Relaxed structures: amorphous As30Ge17Se36Te17

A learned potential made each cell by melting and quenching, and DFT then relaxed it at 0 K.

A cell of the glass, with its volume free (As30Ge17Se36Te17), relaxed in r2SCAN+rVV10:
100
Lattice="14.6107 0 0 0 14.6107 0 0 0 14.6107" pbc="T T T"
Se 0.385 5.901 0.171
Se 6.044 9.785 0.706
Ge 0.766 8.345 0.813
Ge 4.939 7.675 0.912
As 1.347 2.314 0.955
As 2.921 4.278 1.05
Se 9.687 9.358 1.199
Se 2.559 11.547 1.207
Ge 12.078 9.49 1.357
Se 6.502 5.965 1.493
Te 4.755 2.523 2.004
Te 9.698 0.658 2.222
Te 13.224 11.631 2.29
As 2.705 1.01 2.6
Te 2.941 7.823 2.633
Se 12.941 7.764 2.711
Te 8.292 2.892 2.784
Se 12.082 3.758 3.081
Se 9.927 6.454 3.107
As 3.619 10.481 3.079
Ge 7.607 6.785 3.437
Te 6.316 12.58 3.793
Se 7.198 9.06 3.925
As 14.272 9.747 3.855
Se 1.246 4.451 4.023
Se 14.27 0.851 4.221
As 10.07 4.327 4.219
As 10.562 10.354 4.382
Se 5.382 0.22 4.475
Ge 1.659 2.156 4.555
Te 1.912 11.419 4.783
Ge 12.682 2.441 4.95
As 5.015 4.701 5.112
Se 9.808 12.564 5.063
As 11.932 13.632 5.432
Se 7.215 5.575 5.465
As 7.122 1.49 5.563
As 8.86 9.002 5.675
As 0.104 7.506 5.849
As 12.626 10.12 5.768
Se 10.883 1.165 5.878
Te 5.469 11.342 6.129
Ge 0.449 5.076 6.179
As 12.305 7.723 6.362
As 5.249 2.742 6.572
As 3.459 8.148 6.636
Se 13.033 3.958 6.775
Ge 1.921 2.112 7.076
Ge 3.963 5.73 7.124
As 7.837 10.748 7.161
As 0.174 12.187 7.204
Se 7.732 0.273 7.622
Se 3.233 0.217 7.721
As 1.347 7.946 7.913
As 2.008 4.436 7.986
Te 12.348 12.887 7.973
Se 14.474 1.355 8.13
Se 6.928 8.807 8.397
As 6.68 3.584 8.459
Ge 1.136 14.013 8.54
Se 12.355 7.826 8.803
Te 4.478 9.361 8.754
Se 5.518 5.634 8.945
Te 1.002 10.377 8.895
Te 10.006 8.711 9.347
Se 9.328 12.737 9.461
Ge 6.509 0.195 9.651
Se 4.908 13.1 10.083
Se 5.55 2.305 10.168
Ge 10.425 10.994 10.657
Se 12.83 11.086 10.724
Se 11.173 1.398 10.958
Te 1.159 13.326 11.136
Se 13.326 5.046 11.179
As 13.113 13.43 11.209
As 8.243 13.956 11.258
As 9.937 3.368 11.44
Te 1.56 1.798 11.531
Te 2.62 4.463 11.544
Se 1.046 7.961 11.487
As 6.558 12.173 11.673
Se 3.45 10.495 12.305
Ge 0.561 5.854 12.439
As 11.443 7.863 12.71
Ge 11.746 4.326 12.825
Se 9.549 11.162 12.86
Ge 11.503 0.895 13.305
Te 8.277 2.652 13.37
Se 4.306 6.946 13.366
Ge 2.44 8.549 13.365
As 9.285 8.846 13.513
Se 12.877 13.589 13.63
As 4.07 3.474 13.656
As 2.837 1.293 13.78
Se 13.035 9.284 13.801
Te 5.845 13.305 13.948
As 9.247 0.395 14.189
Se 10.995 6.082 14.247
Se 12.618 2.719 14.319
Ge 4.378 11.225 14.346

A cell of the glass, with its volume free (As30Ge17Se36Te17), relaxed in r2SCAN+rVV10:
100
Lattice="14.3104 0 0 0 14.3104 0 0 0 14.3104" pbc="T T T"
Te 13.656 9.816 0.103
As 13.376 13.498 0.544
Te 3.959 2.993 0.685
Se 5.921 13.774 0.747
Ge 3.778 0.432 0.984
As 0.624 7.73 1.037
Te 13.644 1.62 1.47
Te 12.264 5.505 1.544
Te 9.651 10.528 1.455
Se 8.158 4.73 1.599
As 6.748 6.747 1.692
Se 2.808 8.645 1.706
Te 9.591 1.463 2.132
Ge 12.175 10.554 2.176
Te 1.916 12.095 2.672
Se 1.668 4.924 2.776
As 12.726 12.9 2.876
Se 2.684 0.181 3.069
As 10.045 5.205 3.1
As 10.275 13.408 3.143
Ge 3.078 6.839 3.222
Se 9.388 7.506 3.211
Se 5.204 5.706 3.286
Se 6.216 9.66 3.317
Te 7.307 0.777 3.512
As 13.816 5.536 3.734
As 5.238 11.801 3.891
Se 12.76 9.204 4.141
Se 13.201 3.323 4.49
As 3.083 10.892 4.678
Ge 10.648 8.455 4.989
Se 2.597 7.675 5.396
Ge 7.125 8.953 5.42
Se 10.684 14.137 5.394
As 8.773 3.167 5.595
Se 9.203 10.255 5.567
As 7.331 6.512 5.726
As 8.479 0.739 5.886
Se 0.822 13.586 6.021
As 3.775 5.754 6.197
Te 6.333 12.308 6.244
Ge 13.153 11.829 6.282
Te 6.218 3.171 6.376
Ge 14.188 3.312 6.646
Te 4.394 14.194 6.649
Se 11.008 6.936 6.789
As 2.654 12.198 6.781
As 5.382 9.275 7.148
Se 2.115 2.716 7.247
Se 0.16 9.928 7.292
Se 14.216 5.575 7.353
As 5.582 6.786 7.492
Se 9.957 3.289 7.662
As 8.75 7.097 7.714
Se 12.844 1.702 7.757
Ge 2.166 5.075 7.955
As 0.316 0.238 8.433
Ge 8.505 4.819 8.729
Te 9.033 12.728 8.688
Se 12.796 12.874 8.727
As 6.192 3.813 8.932
Ge 6.553 9.817 9.299
Ge 14.24 11.024 9.359
Te 9.131 10.123 9.516
Se 6.852 1.711 9.937
As 13.489 7.523 9.89
Se 5.38 11.771 9.905
Ge 3.407 10.209 10.135
Se 2.659 5.508 10.247
Se 1.76 12.125 10.322
Se 12.984 4.274 10.545
Se 6.091 7.809 10.577
Se 10.513 1.434 10.671
As 1.534 7.6 10.841
Se 3.297 2.148 10.917
Se 9.41 4.69 10.917
Se 13.058 9.667 10.931
Ge 9.542 13.611 11.039
Se 14.042 0.708 11.224
As 10.142 6.925 11.174
Ge 5.391 1.408 11.844
As 12.521 6.28 11.796
Se 11.334 12.414 12.084
Ge 13.055 2.64 12.299
Te 6.308 4.938 12.441
Ge 1.689 1.334 12.46
As 5.632 13.312 12.611
Ge 5.662 8.552 12.812
Te 3.48 9.934 12.846
Se 8.041 13.924 12.826
As 10.808 1.913 13
Te 1.316 6.359 13.178
As 9.543 9.61 13.281
Te 2.555 13.401 13.418
Se 9.511 7.191 13.51
Se 7.186 10.236 13.561
As 6.278 2.701 13.807
As 0.563 3.019 13.932
As 11.074 13.821 14.004
As 5.081 6.492 14.122

A cell of the glass, with its volume free (As30Ge17Se36Te17), relaxed in r2SCAN+rVV10:
100
Lattice="14.4534 0 0 0 14.4534 0 0 0 14.4534" pbc="T T T"
As 3.226 4.494 0.046
Te 12.054 5.762 0.113
Se 0.201 2.884 0.412
As 7.305 10.67 0.837
Se 13.84 13.676 0.91
As 3.561 9.191 1.086
Te 13.211 10.102 1.363
Se 4.019 2.694 1.584
Ge 10.436 2.634 1.688
Se 5.094 13.602 1.697
Ge 14.112 1.27 2.034
As 10.383 5.155 2.009
Se 8.476 1.313 2.164
Se 4.744 6.723 2.17
Te 8.769 9.026 2.323
Ge 14.196 12.087 2.681
As 6.878 12.285 2.714
As 14.311 8.294 2.882
Ge 7.125 6.3 2.986
Ge 2.065 9.377 3.085
Se 12.051 1.774 3.37
Ge 2.502 3.061 3.41
As 11.163 13.862 3.386
Se 1.462 5.175 3.474
Se 12.203 5.375 3.551
Se 5.307 10.713 3.71
Se 1.887 11.715 3.654
Se 1.102 1.181 3.885
As 6.331 3.949 3.875
Ge 3.516 6.241 4.149
Ge 5.313 1.036 4.309
Se 11.311 9.303 4.309
As 8.14 1.321 4.549
Ge 7.245 9.426 4.452
Se 13.01 12.943 4.585
As 8.523 3.745 4.998
Se 2.914 8.346 5.122
As 13.622 9.265 5.093
Se 6.932 7.222 5.334
As 9.764 13.99 5.452
Se 3.481 2.803 5.618
As 11.149 6.377 5.558
As 4.908 4.808 5.688
Se 8.272 10.986 6.027
Te 13.536 6.976 6.4
Ge 10.272 9.811 6.41
Te 5.955 13.808 6.374
Te 11.485 3.984 6.624
Se 11.382 0.612 6.855
As 4.074 11.999 6.946
Se 7.688 3.73 7.215
Se 11.887 11.002 7.643
Se 9.978 8.008 7.961
Te 5.602 10.087 8.024
Te 14.059 2.358 8.102
As 9.753 3.863 8.535
Te 1.404 9.679 8.462
Se 0.134 13.032 8.538
As 9.84 1.338 8.61
Te 1.12 4.426 9.077
As 11.884 9.043 9.094
Se 3.225 0.782 9.181
Te 3.767 6.314 9.19
Ge 3.587 12.855 9.219
Ge 3.706 8.929 9.405
Ge 0.887 0.614 9.5
Te 7.212 14.034 9.717
Se 7.318 6.661 10.023
As 10.728 13.147 10.044
As 1.496 11.771 10.08
Se 5.9 3.079 10.199
Se 8.656 10.811 10.36
Se 11.333 1.022 10.463
As 12.087 4.32 10.772
Ge 5.536 5.342 10.913
As 5.4 12.5 10.858
Se 11.269 6.617 10.957
As 10.609 9.704 11.205
As 8.801 12.938 11.535
Te 0.031 4.774 11.646
Ge 8.995 6.434 11.729
Se 3.898 9.693 11.651
Te 12.247 11.702 11.694
Te 0.143 0.243 11.984
Ge 4.955 1.937 12.098
As 2.824 3.155 12.458
As 4.29 14.034 12.458
Se 8.771 4.201 12.554
As 1.682 9.552 12.664
Ge 11.071 3.948 12.983
Te 5.377 5.715 13.523
Se 8.462 7.78 13.632
As 1.797 1.306 13.757
Se 6.505 1.944 13.934
Se 11.064 1.78 14.017
As 6.244 13.994 14.021
As 10.316 9.169 14.222
Se 1.941 7.804 14.331
Te 2.511 11.412 14.319
Se 9.382 11.418 14.285

A cell of the glass, with its volume free (As30Ge17Se36Te17), relaxed in r2SCAN+rVV10:
100
Lattice="14.5713 0 0 0 14.5713 0 0 0 14.5713" pbc="T T T"
As 3.55 1.069 0.181
Te 8.114 4.988 0.176
Se 4.492 5.605 0.208
Se 14.048 9.587 0.371
Se 12.66 2.781 0.616
Ge 14.305 11.942 0.669
As 10.789 12.596 0.658
Se 3.363 9.248 0.885
Te 6.721 10.987 1.04
Ge 3.149 7.012 1.612
Te 7.59 8.427 1.563
As 1.823 3.769 1.673
Te 0.706 6.144 1.797
Te 5.684 2.672 1.866
Se 3.384 14.041 1.967
Ge 9.898 9.505 2.136
Se 9.435 4.058 2.209
Se 11.63 8.029 2.802
Ge 13.086 2.554 2.933
Se 14.042 12.561 2.916
Se 8.749 0.386 3.326
Se 0.855 2.373 3.344
Ge 7.846 2.586 3.267
Ge 4.795 0.768 3.392
Ge 7.071 11.624 3.501
Se 4.168 7.4 3.736
As 5.893 5.78 3.921
Se 12.039 0.712 3.989
As 0.277 10.56 3.982
Te 9.597 11.221 4.072
Ge 6.734 13.973 4.072
Se 12.218 4.371 4.206
As 12.593 9.452 4.522
Se 5.588 10.376 4.852
As 13.678 7.336 5.092
Se 3.188 13.108 5.273
As 5.045 3.925 5.473
Te 3.531 1.257 5.633
Se 7.299 3.033 5.577
Te 7.473 6.969 5.611
As 13.414 1.072 5.933
Te 1.861 5.56 6.015
Se 14.285 11.511 6.148
As 12.954 3.584 6.359
Se 6.816 13.77 6.434
As 1.053 8.061 6.457
As 5.489 11.785 6.819
Ge 1.787 12.391 7.031
As 12.32 6.646 7.079
As 10.628 3.13 7.175
Te 10.553 8.576 7.159
Te 10.404 13.227 7.605
Ge 11.645 0.948 7.717
Te 5.831 7.067 7.805
As 5.171 4.491 7.907
Se 7.217 10.59 8.19
Se 1.308 14.373 8.211
As 2.857 5.37 8.41
As 14.29 7.423 8.485
Se 2.731 10.768 8.552
Se 1.465 3.425 8.844
As 8.77 5.461 8.893
As 13.366 9.665 8.936
As 13.851 13.43 9.138
Se 10.822 4.202 9.312
As 9.348 7.843 9.417
Te 5.089 14.054 9.443
Ge 7.009 12.323 9.799
Ge 9.165 13.523 9.874
Te 12.96 1.166 9.964
Se 8.82 1.305 9.956
Ge 0.832 10.485 10.023
Se 11.228 7.156 10.717
As 7.487 5.076 11.038
Ge 1.849 3.247 11.18
As 12.407 9.214 11.212
Se 0.15 12.462 11.173
Se 1.87 0.885 11.527
Se 3.915 4.409 11.472
Se 10.633 12.693 11.53
Te 4.81 8.041 11.591
As 1.741 8.85 11.68
As 4.309 12.998 11.733
Se 6.198 11.45 11.857
Te 14.182 7.469 12.109
Ge 8.32 1.916 12.219
Se 5.935 1.928 12.416
Te 7.352 7.348 12.365
Se 0.084 4.152 12.481
As 9.295 4.163 12.471
As 3.252 6.267 12.83
As 9.175 13.15 13.428
As 5.371 14.456 13.519
As 1.292 0.586 13.825
Se 9.556 0.9 13.928
Ge 1.623 9.821 13.957
Se 1.851 12.19 14.138
Se 12.779 13.303 14.052
Ge 0.374 2.838 14.452
Se 10.593 10.307 14.569

A cell of the glass, with its volume free (As30Ge17Se36Te17), relaxed in r2SCAN+rVV10:
100
Lattice="14.4013 0 0 0 14.4013 0 0 0 14.4013" pbc="T T T"
Se 10.728 7.267 0.052
Ge 10.962 9.668 0.631
Se 13.283 13.424 0.677
Te 7.197 2.247 0.817
Se 8.563 10.132 0.884
Ge 12.507 1.239 1.029
As 12.668 6.343 1.231
Te 3.407 0.454 1.509
Se 0.003 2.444 1.755
Ge 8.6 7.016 1.752
As 13.056 9.944 1.846
Ge 9.468 13.863 1.92
Te 3.145 3.107 2.063
Se 2.364 8.72 2.1
As 1.632 11.017 2.088
As 11.592 4.324 2.243
Te 5.65 6.127 2.406
Ge 5.664 3.509 2.554
Se 10.796 1.325 2.661
As 4.038 11.663 2.749
As 7.096 14.148 2.698
Se 9.347 4.84 2.803
As 4.559 9.234 2.978
Se 10.643 12.237 3.149
Ge 8.855 10.69 3.169
Te 12.864 7.88 3.313
As 13.883 2.227 4.095
Se 12.927 4.504 4.323
Te 6.855 11.868 4.276
As 8.024 1.388 4.397
Se 9.509 8.738 4.402
As 1.015 10.965 4.505
Te 13.962 13.169 4.734
Se 6.058 2.761 4.777
As 3.31 11.743 5.147
As 1.644 2.812 5.304
Te 3.216 0.658 5.372
As 4.191 9.424 5.487
Te 6.717 6.629 6.144
Te 1.982 8.196 6.175
As 7.902 8.99 6.222
Te 11.153 1.478 6.293
Se 7.83 14.32 6.28
Se 9.894 4.909 6.439
Ge 1.11 14.157 6.579
As 11.569 8.198 6.685
Se 10.619 11.991 6.807
As 12.463 10.496 7.115
Se 0.434 1.947 7.263
As 11.864 3.8 7.326
As 3.248 6.163 7.292
As 8.784 1.571 7.795
As 9.477 8.276 8.022
Se 13.168 7.191 8.166
Ge 5.198 7.404 8.239
Ge 11.728 13.859 8.18
As 8.742 5.861 8.326
Se 1.46 12.598 8.31
Ge 4.857 13.86 8.457
Te 5.849 2.088 8.6
Se 5.614 9.767 8.576
As 1.624 5.952 9.182
Se 9.642 0.066 9.442
Ge 9.254 10.473 9.385
As 10.986 3.215 9.616
Te 12.057 10.524 9.733
Se 2.522 3.811 9.825
As 2.663 14.211 9.761
Se 13.302 2.865 10.092
Se 6.342 12.705 10.07
Te 10.703 5.795 10.327
Se 6.136 6.668 10.347
As 2.822 7.695 10.481
As 13.243 8.197 10.472
As 1.023 9.357 10.659
Ge 6.369 9.033 10.76
As 5.879 3.249 10.959
Se 12.654 13.766 11.417
Se 8.188 2.701 11.53
Se 8.54 9.489 11.545
Se 2.719 12.827 11.695
Ge 4.993 12.161 11.905
Se 4.54 1.47 11.96
Ge 13.241 1.587 12.073
Ge 1.663 3.939 12.061
Se 14.267 5.5 12.29
Te 8.991 4.912 12.503
Se 4.933 9.821 12.493
Se 1.097 1.728 12.816
As 3.226 7.089 12.884
Se 11.437 10.706 12.902
Se 3.565 4.754 13.236
Te 0.216 9.282 13.239
Ge 11.633 12.99 13.44
Se 11.655 2.46 13.569
As 1.038 6.914 13.934
Se 9.436 13.768 13.935
Se 5.935 12.883 14.004
Ge 5.254 0.766 14.126
Te 6.736 6.184 14.223

A cell of the glass, with its volume free (As30Ge17Se36Te17), relaxed in r2SCAN+rVV10:
100
Lattice="14.5257 0 0 0 14.5257 0 0 0 14.5257" pbc="T T T"
Se 5.501 8.444 0.019
Se 10.033 11.625 0.162
As 7.873 12.702 0.521
Ge 1.807 3.792 0.675
Te 9.839 1.063 0.775
Se 3.413 11.688 0.79
As 11.394 13.488 0.868
As 14.19 9.281 1.14
Se 8.963 6.455 1.152
As 10.845 8.007 1.177
As 3.807 5.155 1.344
Se 0.021 14.332 1.361
Se 5.887 0.441 1.536
As 3.011 9.895 2.41
Te 6.828 11.327 2.518
Ge 8.028 0.666 2.611
As 10.252 4.943 2.559
As 0.828 11.062 2.586
As 0.508 3.033 2.654
As 1.661 0.842 2.814
As 12.136 6.625 2.829
As 9.84 9.292 3.05
As 11.888 10.671 3.021
As 5.041 13.272 3.079
Se 4.191 3.597 3.201
Se 5.354 7.372 3.405
Te 11.278 13.178 3.491
Se 7.843 2.808 3.636
Se 11.64 1.961 3.8
As 2.041 4.474 3.968
Ge 6.179 5.221 4.302
As 9.042 5.981 4.449
Te 1.106 7.602 4.492
Se 4.01 10.635 4.536
As 8.281 13.496 4.466
As 10.856 7.718 4.71
Ge 0.371 10.101 4.839
Te 0.462 14.246 4.891
Ge 9.68 2.382 5.096
Se 5.943 14.11 5.123
Se 12.567 10.301 5.285
Ge 4.679 8.441 5.36
Ge 13.261 1.712 5.633
Se 9.407 10.739 6.146
As 1.969 3.432 6.196
Se 9.26 0.373 6.264
Te 14.005 4.245 6.491
Te 9.938 4.553 6.516
As 2.926 12.822 6.534
As 2.644 7.771 6.565
As 6.976 10.979 6.851
Te 5.643 4.876 6.958
Se 6.369 8.633 7.027
Ge 3.118 5.411 7.101
Te 1.085 11.047 7.163
As 11.926 1.005 7.732
Se 12.691 13.232 7.723
Se 13.96 7.937 7.889
Se 2.418 0.138 8.032
Se 4.37 11.723 8.284
Ge 9.865 10.64 8.462
Te 6.597 0.676 8.69
As 14.345 5.783 8.876
Te 13.668 2.346 9.246
Se 7.635 11.173 9.159
Ge 4.366 13.929 9.155
Se 2.129 5.361 9.338
Se 10.291 8.433 9.251
As 11.347 12.351 9.527
As 9.26 3.513 9.686
Ge 12.613 8.746 9.662
Se 11.208 4.797 10.346
Se 4.869 3.377 10.373
As 13.158 10.988 10.474
Se 7.841 5.247 10.607
Te 4.311 6.951 11.016
Ge 5.839 1.318 11.067
Ge 12.919 1.244 11.478
Se 4.174 14.194 11.51
Se 10.694 0.405 11.678
Se 13.036 7.727 11.786
Ge 2.018 8.476 11.764
Se 3.326 10.534 11.808
Ge 9.338 2.379 11.891
As 9.747 5.912 11.961
Se 14.466 14.004 12.076
As 3.803 4.506 12.197
Te 6.565 7.932 12.3
As 12.14 9.925 12.54
Se 7.408 1.265 12.819
Te 6.891 11.729 12.827
Se 13.251 2.63 13.464
Se 9.791 4.068 13.539
Ge 4.758 10.559 13.693
Te 0.238 5.41 13.808
Ge 0.394 0.953 13.859
Se 2.567 1.915 13.904
Se 13.948 10.863 13.89
Te 5.554 4.244 14.112
Te 1.734 7.734 14.507
